Relaxed structures: PtTeS on In2Se3-tet

In the stack, the two sheets are strained by up to about 3% to share a cell.

The stack (In24Pt13S13Se36Te13), relaxed in r2SCAN+rVV10:
99
Lattice="13.7579 0 0 6.879 11.9147 0 0 0 26.6723" pbc="T T F"
Se 0 0 6.968
Se 6.879 0 6.968
Se 3.439 1.986 6.968
Se 10.319 1.986 6.968
Se 6.879 3.972 6.968
Se 13.758 3.972 6.969
Se 3.439 5.957 6.969
Se 10.319 5.958 6.969
Se 6.879 7.943 6.968
Se 13.758 7.943 6.969
Se 10.319 9.929 6.968
Se 17.197 9.928 6.969
In 4.586 0 8.309
In 11.465 0 8.309
In 1.146 1.985 8.31
In 8.025 1.986 8.309
In 4.586 3.972 8.309
In 11.465 3.971 8.309
In 8.026 5.958 8.309
In 14.904 5.957 8.31
In 4.586 7.943 8.31
In 11.465 7.944 8.31
In 8.026 9.929 8.31
In 14.904 9.929 8.309
Se 9.175 0 9.998
Se 5.732 1.983 9.995
Se 12.614 1.986 9.999
Se 2.292 3.97 10.002
Se 9.172 3.973 9.995
Se 5.73 5.958 9.998
Se 12.611 5.958 10.003
Se 9.17 7.945 10
Se 16.051 7.943 10.004
Se 5.733 9.93 10.001
Se 12.612 9.928 10.001
Se 9.172 11.913 10
In 5.729 1.98 12.5
In 12.619 1.987 12.507
In 2.292 3.971 12.51
In 9.174 3.975 12.5
In 5.726 5.962 12.504
In 12.614 5.959 12.511
In 9.169 7.947 12.507
In 16.05 7.944 12.513
In 12.61 9.923 12.509
In 19.49 9.932 12.509
In 9.171 11.911 12.508
In 16.056 11.912 12.504
Se 6.873 3.967 13.749
Se 0.002 0.002 13.786
Se 3.44 1.976 13.776
Se 10.325 1.995 13.761
Se 13.756 3.975 13.786
Se 3.434 5.95 13.784
Se 10.311 5.966 13.773
Se 6.871 7.943 13.779
Se 13.76 7.944 13.792
Se 10.319 9.928 13.786
Se 17.204 9.93 13.784
Se 13.769 11.91 13.766
S 13.534 2.299 17.044
S 14.598 5.973 17.038
S 4.554 6.9 17.048
S 11.948 8.722 17.04
S 15.645 9.641 17.045
S 19.358 10.553 17.043
S 9.301 11.478 17.043
S 6.115 0.486 17.064
S 9.826 1.38 17.068
S 3.485 3.238 17.053
S 7.201 4.146 17.078
S 10.902 5.043 17.058
S 8.26 7.809 17.05
Pt 0.309 0.169 18.227
Pt 4.009 1.09 18.234
Pt 7.716 2.003 18.246
Pt 11.424 2.915 18.236
Pt 15.124 3.838 18.226
Pt 5.072 4.757 18.235
Pt 8.783 5.671 18.239
Pt 12.483 6.585 18.226
Pt 16.184 7.503 18.223
Pt 6.133 8.42 18.229
Pt 9.837 9.336 18.228
Pt 13.535 10.25 18.227
Pt 17.241 11.163 18.233
Te 11.953 0.773 19.639
Te 1.889 1.699 19.637
Te 5.595 2.617 19.642
Te 9.309 3.531 19.643
Te 13.01 4.447 19.634
Te 16.71 5.365 19.632
Te 6.664 6.285 19.638
Te 10.372 7.203 19.638
Te 14.069 8.113 19.629
Te 17.775 9.024 19.635
Te 7.721 9.948 19.638
Te 11.42 10.865 19.637
Te 15.124 11.772 19.639
